Relaxed structures from a DFT study of Mn2(CO)10 adsorbed on α-cristobalite SiO2(101) with 4.9 single silanols per nm²

They can include metastable forms and reference structures, such as a clean host or a free molecule. Learned potentials proposed many of the starting structures, and made any amorphous part.

A slab (C10H16Mn2O74Si32), relaxed in r2SCAN+rVV10 with the first 40 atoms held:
134
Lattice="12.8567 0 0 -2.0524 12.6918 0 0 0 32" pbc="T T F"
H 7.08 2.814 5
H 3.353 5.987 5
H -0.375 9.16 5
H 8.755 12.333 5
H 1.73 0.184 5.474
H 10.859 3.357 5.474
H 7.132 6.53 5.474
H 3.405 9.703 5.474
O 5.86 1.102 6.332
O 2.133 4.275 6.332
O 11.262 7.448 6.332
O 7.535 10.621 6.332
Si 6.589 2.542 6.355
Si 2.862 5.715 6.355
Si -0.866 8.888 6.355
Si 8.264 12.061 6.355
Si 2.254 0.294 6.843
O 9.267 0.518 6.773
Si 11.383 3.467 6.843
O 5.539 3.691 6.773
Si 7.656 6.64 6.843
O 1.812 6.864 6.773
Si 3.929 9.813 6.843
O 10.941 10.037 6.773
O 0 2.816 6.898
O 9.129 5.989 6.898
O 5.402 9.162 6.898
O 1.675 12.335 6.898
Si 5.232 0.017 7.345
O 2.383 1.84 7.29
Si 1.505 3.19 7.345
O 11.512 5.013 7.29
Si 10.634 6.363 7.345
O 7.785 8.186 7.29
Si 6.907 9.536 7.345
O 4.058 11.358 7.29
O 7.806 2.577 7.414
O 4.078 5.75 7.414
O 0.351 8.923 7.414
O 9.48 12.096 7.414
Si 9.104 1.722 7.852
O 10.41 2.672 7.866
Si 5.373 4.891 7.851
O 6.681 5.841 7.866
Si 1.651 8.065 7.852
O 2.954 9.021 7.863
Si 10.78 11.238 7.852
O -0.774 12.194 7.864
O 5.268 0.655 8.825
O 1.522 3.826 8.826
O 10.67 6.978 8.835
O 6.93 10.162 8.833
O 5.135 4.313 9.34
O 1.458 7.495 9.349
O 8.896 1.176 9.359
O 10.59 10.667 9.351
O 9.219 5.296 10.244
O 5.509 8.456 10.239
O 1.782 11.649 10.217
Si 4.607 0.379 10.265
O 0.131 2.129 10.266
Si 0.885 3.565 10.28
Si 10.023 6.704 10.284
Si 6.285 9.877 10.281
O 3.576 1.569 10.617
O -0.152 4.746 10.641
O 8.988 7.895 10.625
O 5.269 11.078 10.65
Si 9.387 1.352 10.891
Si 5.654 4.477 10.864
Si 1.952 7.686 10.88
Si 11.08 10.842 10.885
O 7.129 3.841 11.001
O 10.868 0.751 11.079
O 3.42 7.054 11.091
O -0.294 10.249 11.098
O 5.79 6.033 11.28
O 2.086 9.247 11.277
O -1.687 12.4 11.306
O 5.767 0.386 11.393
Si 12.41 1.098 11.377
O 9.494 2.898 11.358
O 2.062 3.59 11.386
Si 8.641 4.272 11.356
O 11.173 6.71 11.416
Si 4.963 7.418 11.369
O 7.449 9.874 11.402
Si 1.249 10.623 11.361
O 8.354 0.544 11.837
Si 3.356 2.698 11.759
O 4.644 3.674 11.841
Si -0.339 5.881 11.791
O 0.901 6.916 11.828
Si 8.78 9.028 11.761
O 10.053 10.018 11.819
Si 5.037 12.226 11.768
O 8.765 5.034 12.791
O 5.138 8.103 12.835
O 1.446 11.334 12.817
O 12.559 1.77 12.861
H 0.609 1.827 13.198
O 2.99 1.981 13.174
H 6.022 8.088 13.221
O 8.493 8.318 13.202
H 2.329 11.262 13.201
O 4.715 11.562 13.218
H 3.301 1.079 13.307
H -0.676 4.258 13.283
O -0.481 5.199 13.251
H 8.804 7.409 13.289
H 5.117 10.714 13.434
O 8.337 11.762 13.409
H 9.1 4.524 13.535
C 8.326 12.332 14.398
O 10.039 3.181 14.765
O 10.761 10.117 14.894
O 6.47 9.759 15.111
C 10.176 2.148 15.255
C 9.942 10.268 15.672
O 0.498 0.672 15.81
C 7.324 10.05 15.816
C 12.217 0.611 15.89
Mn 10.383 0.544 15.986
C 8.574 0.253 16.16
O 7.449 0.095 16.266
Mn 8.663 10.506 16.98
C 8.85 8.845 17.615
C 10.455 1.109 17.736
O 8.964 7.779 18.016
C 9.962 11.241 18.055
C 7.401 10.985 18.224
O 10.772 11.679 18.73
O 10.503 1.466 18.819
O 6.624 11.265 19.012

A slab (C10H16Mn2O74Si32), relaxed in r2SCAN+rVV10 with the first 40 atoms held:
134
Lattice="12.8567 0 0 -2.0524 12.6918 0 0 0 32" pbc="T T F"
H 7.08 2.814 5
H 3.353 5.987 5
H -0.375 9.16 5
H 8.755 12.333 5
H 1.73 0.184 5.474
H 10.859 3.357 5.474
H 7.132 6.53 5.474
H 3.405 9.703 5.474
O 5.86 1.102 6.332
O 2.133 4.275 6.332
O 11.262 7.448 6.332
O 7.535 10.621 6.332
Si 6.589 2.542 6.355
Si 2.862 5.715 6.355
Si -0.866 8.888 6.355
Si 8.264 12.061 6.355
Si 2.254 0.294 6.843
O 9.267 0.518 6.773
Si 11.383 3.467 6.843
O 5.539 3.691 6.773
Si 7.656 6.64 6.843
O 1.812 6.864 6.773
Si 3.929 9.813 6.843
O 10.941 10.037 6.773
O 0 2.816 6.898
O 9.129 5.989 6.898
O 5.402 9.162 6.898
O 1.675 12.335 6.898
Si 5.232 0.017 7.345
O 2.383 1.84 7.29
Si 1.505 3.19 7.345
O 11.512 5.013 7.29
Si 10.634 6.363 7.345
O 7.785 8.186 7.29
Si 6.907 9.536 7.345
O 4.058 11.358 7.29
O 7.806 2.577 7.414
O 4.078 5.75 7.414
O 0.351 8.923 7.414
O 9.48 12.096 7.414
Si 1.65 8.066 7.847
Si 9.108 1.72 7.852
O 10.408 2.677 7.863
Si 5.378 4.891 7.851
O 6.679 5.848 7.864
O 2.953 9.021 7.865
Si 10.776 11.237 7.851
O -0.773 12.188 7.865
O 5.251 0.623 8.842
O 1.53 3.834 8.824
O 10.67 7.011 8.82
O 6.912 10.181 8.824
O 5.192 4.302 9.343
O 1.45 7.489 9.341
O 10.551 10.66 9.343
O 8.937 1.151 9.352
O 0.163 2.098 10.23
O 9.225 5.326 10.209
Si 4.628 0.391 10.309
Si 0.889 3.544 10.271
Si 10.007 6.743 10.261
O 5.504 8.527 10.284
Si 6.281 9.95 10.288
O 1.777 11.672 10.332
O 3.612 1.602 10.643
O -0.172 4.706 10.637
O 8.982 7.935 10.616
O 5.27 11.152 10.653
Si 9.445 1.363 10.877
Si 5.697 4.513 10.867
Si 1.951 7.658 10.868
Si 11.072 10.819 10.867
O -0.315 10.168 11.014
O 10.915 0.74 11.102
O 7.169 3.896 11.092
O 3.43 7.052 11.065
O 5.819 6.081 11.229
O 9.57 2.93 11.253
Si 8.709 4.29 11.349
O 2.053 9.21 11.31
O -1.637 12.373 11.284
O 5.793 0.417 11.425
Si 12.465 1.078 11.371
O 2.058 3.594 11.387
O 11.173 6.741 11.384
Si 4.964 7.444 11.363
O 7.473 9.962 11.377
Si 1.202 10.582 11.376
Si -0.371 5.87 11.746
O 8.401 0.605 11.839
Si 3.383 2.749 11.764
O 4.66 3.737 11.836
O 0.918 6.84 11.803
Si 8.759 9.064 11.758
O 10.054 10.031 11.846
Si 5.09 12.288 11.806
O -0.18 1.772 12.831
O 8.9 4.993 12.81
O 1.364 11.268 12.848
O 5.095 8.048 12.869
H 0.718 1.744 13.186
O 3.037 2.071 13.206
H 9.787 4.932 13.188
O -0.698 5.213 13.203
H 5.991 8.259 13.168
O 8.39 8.357 13.175
H 8.649 7.439 13.309
O 4.985 11.651 13.285
H 3.518 1.272 13.443
H -0.331 4.34 13.383
H 4.267 11.04 13.47
O 2.914 5.527 13.649
H 1.199 10.7 13.605
O 0.335 8.376 14.247
C 3.186 6.083 14.607
O 3.158 9.573 14.929
C 0.536 7.775 15.2
C 3.349 8.549 15.409
O 6.516 6.915 15.464
O 0.773 4.217 15.642
C 5.406 6.915 15.745
C 0.801 5.276 16.073
Mn 3.669 6.917 16.172
Mn 0.816 6.955 16.816
C 3.709 5.261 16.972
C -0.925 6.928 17.223
O 3.751 4.227 17.455
O 10.816 6.907 17.479
C 1.126 8.628 17.503
C 3.929 7.705 17.811
O 1.3 9.677 17.921
C 1.341 6.236 18.424
O 4.112 8.187 18.83
O 1.645 5.804 19.436

A slab (C10H16Mn2O74Si32), relaxed in r2SCAN+rVV10 with the first 40 atoms held:
134
Lattice="12.8567 0 0 -2.0524 12.6918 0 0 0 32" pbc="T T F"
H 7.08 2.814 5
H 3.353 5.987 5
H -0.375 9.16 5
H 8.755 12.333 5
H 1.73 0.184 5.474
H 10.859 3.357 5.474
H 7.132 6.53 5.474
H 3.405 9.703 5.474
O 5.86 1.102 6.332
O 2.133 4.275 6.332
O 11.262 7.448 6.332
O 7.535 10.621 6.332
Si 6.589 2.542 6.355
Si 2.862 5.715 6.355
Si -0.866 8.888 6.355
Si 8.264 12.061 6.355
Si 2.254 0.294 6.843
O 9.267 0.518 6.773
Si 11.383 3.467 6.843
O 5.539 3.691 6.773
Si 7.656 6.64 6.843
O 1.812 6.864 6.773
Si 3.929 9.813 6.843
O 10.941 10.037 6.773
O 0 2.816 6.898
O 9.129 5.989 6.898
O 5.402 9.162 6.898
O 1.675 12.335 6.898
Si 5.232 0.017 7.345
O 2.383 1.84 7.29
Si 1.505 3.19 7.345
O 11.512 5.013 7.29
Si 10.634 6.363 7.345
O 7.785 8.186 7.29
Si 6.907 9.536 7.345
O 4.058 11.358 7.29
O 7.806 2.577 7.414
O 4.078 5.75 7.414
O 0.351 8.923 7.414
O 9.48 12.096 7.414
Si 9.101 1.718 7.851
O 10.408 2.668 7.866
Si 5.378 4.892 7.852
O 6.68 5.848 7.863
Si 1.651 8.065 7.852
O 2.953 9.021 7.864
Si 10.779 11.241 7.852
O -0.772 12.191 7.865
O 5.252 0.653 8.826
O 1.542 3.805 8.836
O 10.657 6.99 8.832
O 6.944 10.172 8.826
O 8.863 1.143 9.342
O 5.187 4.322 9.349
O 1.46 7.492 9.35
O 10.577 10.693 9.36
O 0.085 2.126 10.241
O 9.232 5.284 10.235
O 5.504 8.478 10.218
Si 4.61 0.392 10.277
Si 0.892 3.532 10.284
Si 10.01 6.705 10.279
Si 6.281 9.897 10.267
O 1.798 11.65 10.258
O 3.576 1.576 10.635
O -0.14 4.726 10.623
O 8.995 7.907 10.646
O 5.254 11.091 10.616
Si 9.38 1.308 10.866
Si 5.678 4.514 10.881
Si 1.949 7.67 10.884
Si 11.061 10.873 10.893
O 10.854 0.672 11.006
O 7.146 3.884 11.096
O 3.43 7.075 11.099
O -0.315 10.272 11.094
O 9.516 2.864 11.283
O 5.811 6.076 11.276
O 2.042 9.229 11.3
O 5.783 0.413 11.387
Si 12.368 1.102 11.357
O 2.041 3.535 11.417
Si 8.69 4.25 11.369
O 11.174 6.7 11.4
Si 4.972 7.451 11.361
O 7.439 9.899 11.397
Si 1.23 10.619 11.375
O -1.689 12.421 11.354
O 8.366 0.507 11.841
Si 3.386 2.707 11.789
O 4.624 3.745 11.827
Si -0.351 5.857 11.761
O 0.92 6.851 11.819
Si 8.765 9.051 11.768
O 10.025 10.066 11.837
Si 5.029 12.219 11.759
O 12.492 1.863 12.793
O 8.87 4.943 12.831
O 5.168 8.161 12.818
O 1.397 11.295 12.856
O 3.238 2.017 13.245
H 9.754 4.916 13.22
O -0.64 5.148 13.202
H 6.05 8.085 13.205
O 8.454 8.38 13.218
H 2.306 11.335 13.188
O 4.663 11.501 13.173
H 3.112 1.064 13.272
H -0.328 4.238 13.29
H 4.98 10.601 13.31
H 8.835 7.517 13.413
O -0.812 8.556 13.423
H 0.02 1.365 13.521
C -0.803 9.144 14.402
O 0.964 0.01 14.716
O 1.621 6.915 14.93
O 10.202 6.577 15.178
C -0.965 11.672 15.216
C 0.812 7.092 15.713
O 2.196 10.177 15.771
C 11.056 6.885 15.875
C 1.058 10.127 15.862
Mn -0.775 10.078 15.973
C 10.27 9.806 16.158
O 9.145 9.658 16.271
Mn -0.457 7.369 17.023
C -0.265 5.727 17.705
C -0.7 10.676 17.71
O -0.144 4.674 18.138
C 0.848 8.126 18.073
C 11.137 7.878 18.255
O 1.663 8.577 18.735
O -0.662 11.053 18.787
O 10.352 8.172 19.031

A slab (C10H16Mn2O74Si32), relaxed in r2SCAN+rVV10 with the first 40 atoms held:
134
Lattice="12.8567 0 0 -2.0524 12.6918 0 0 0 32" pbc="T T F"
H 7.08 2.814 5
H 3.353 5.987 5
H -0.375 9.16 5
H 8.755 12.333 5
H 1.73 0.184 5.474
H 10.859 3.357 5.474
H 7.132 6.53 5.474
H 3.405 9.703 5.474
O 5.86 1.102 6.332
O 2.133 4.275 6.332
O 11.262 7.448 6.332
O 7.535 10.621 6.332
Si 6.589 2.542 6.355
Si 2.862 5.715 6.355
Si -0.866 8.888 6.355
Si 8.264 12.061 6.355
Si 2.254 0.294 6.843
O 9.267 0.518 6.773
Si 11.383 3.467 6.843
O 5.539 3.691 6.773
Si 7.656 6.64 6.843
O 1.812 6.864 6.773
Si 3.929 9.813 6.843
O 10.941 10.037 6.773
O 0 2.816 6.898
O 9.129 5.989 6.898
O 5.402 9.162 6.898
O 1.675 12.335 6.898
Si 5.232 0.017 7.345
O 2.383 1.84 7.29
Si 1.505 3.19 7.345
O 11.512 5.013 7.29
Si 10.634 6.363 7.345
O 7.785 8.186 7.29
Si 6.907 9.536 7.345
O 4.058 11.358 7.29
O 7.806 2.577 7.414
O 4.078 5.75 7.414
O 0.351 8.923 7.414
O 9.48 12.096 7.414
Si 10.775 11.237 7.846
Si 9.107 1.72 7.851
O 10.409 2.675 7.863
Si 5.377 4.893 7.856
O 6.68 5.846 7.863
Si 1.648 8.065 7.853
O 2.953 9.018 7.865
O -0.773 12.187 7.867
O 5.27 0.619 8.844
O 1.547 3.839 8.819
O 10.665 7.008 8.823
O 6.927 10.168 8.828
O 10.534 10.649 9.328
O 8.932 1.151 9.352
O 5.183 4.333 9.361
O 1.432 7.507 9.354
O 0.183 2.097 10.213
O 9.215 5.313 10.198
Si 4.652 0.372 10.312
Si 0.902 3.547 10.262
Si 10.002 6.725 10.261
O 5.497 8.496 10.258
Si 6.287 9.911 10.283
O 1.808 11.65 10.315
O 3.634 1.581 10.646
O -0.155 4.712 10.619
O 8.966 7.904 10.629
O 5.28 11.12 10.644
Si 11.065 10.806 10.844
Si 9.441 1.373 10.876
Si 5.676 4.527 10.895
Si 1.925 7.665 10.889
O -0.318 10.163 10.973
O 10.923 0.779 11.086
O 7.15 3.912 11.104
O 3.405 7.055 11.059
Si 12.478 1.078 11.349
O 9.546 2.935 11.26
O 5.785 6.087 11.303
O 2.032 9.215 11.347
O -1.65 12.36 11.26
O 5.813 0.381 11.438
O 2.065 3.585 11.384
Si 8.693 4.297 11.354
O 11.165 6.721 11.385
Si 4.933 7.457 11.374
O 7.464 9.917 11.39
Si 1.187 10.591 11.365
O 8.406 0.595 11.838
Si 3.381 2.725 11.765
Si -0.38 5.851 11.752
O 0.895 6.843 11.829
Si 8.767 9.04 11.765
O 10.068 9.998 11.823
Si 5.115 12.252 11.797
O 4.647 3.724 11.853
O -0.112 1.76 12.812
O 8.896 5.017 12.804
O 5.022 8.158 12.839
O 1.279 11.337 12.813
H 0.817 1.746 13.091
O 2.998 2.022 13.187
H 9.76 4.877 13.215
O -0.718 5.141 13.178
O 8.454 8.36 13.21
H -0.355 4.26 13.321
H 8.726 7.442 13.327
H 5.871 8.166 13.294
H 4.685 10.676 13.319
O 5.041 11.57 13.266
H 3.443 1.195 13.398
O 8.578 11.862 13.422
H 0.864 10.914 13.569
O 10.243 2.468 14.33
C 8.206 11.788 14.498
O -1.408 12.314 14.969
C 10.762 1.928 15.193
C 12.733 0.201 15.591
O 5.813 9.43 15.565
O 7.608 1.022 15.7
C 6.517 10.293 15.842
C 8.406 0.232 15.902
Mn 7.628 11.633 16.226
Mn 11.559 1.135 16.646
C 9.047 10.517 16.559
O 9.919 9.805 16.752
C -0.162 2.488 16.918
O 0.566 3.357 17.083
C 10.224 1.84 17.692
C 7.254 11.704 18.024
C 12.126 0.156 18.093
O 9.407 2.297 18.348
O 10.436 12.257 19
O 7.016 11.741 19.141
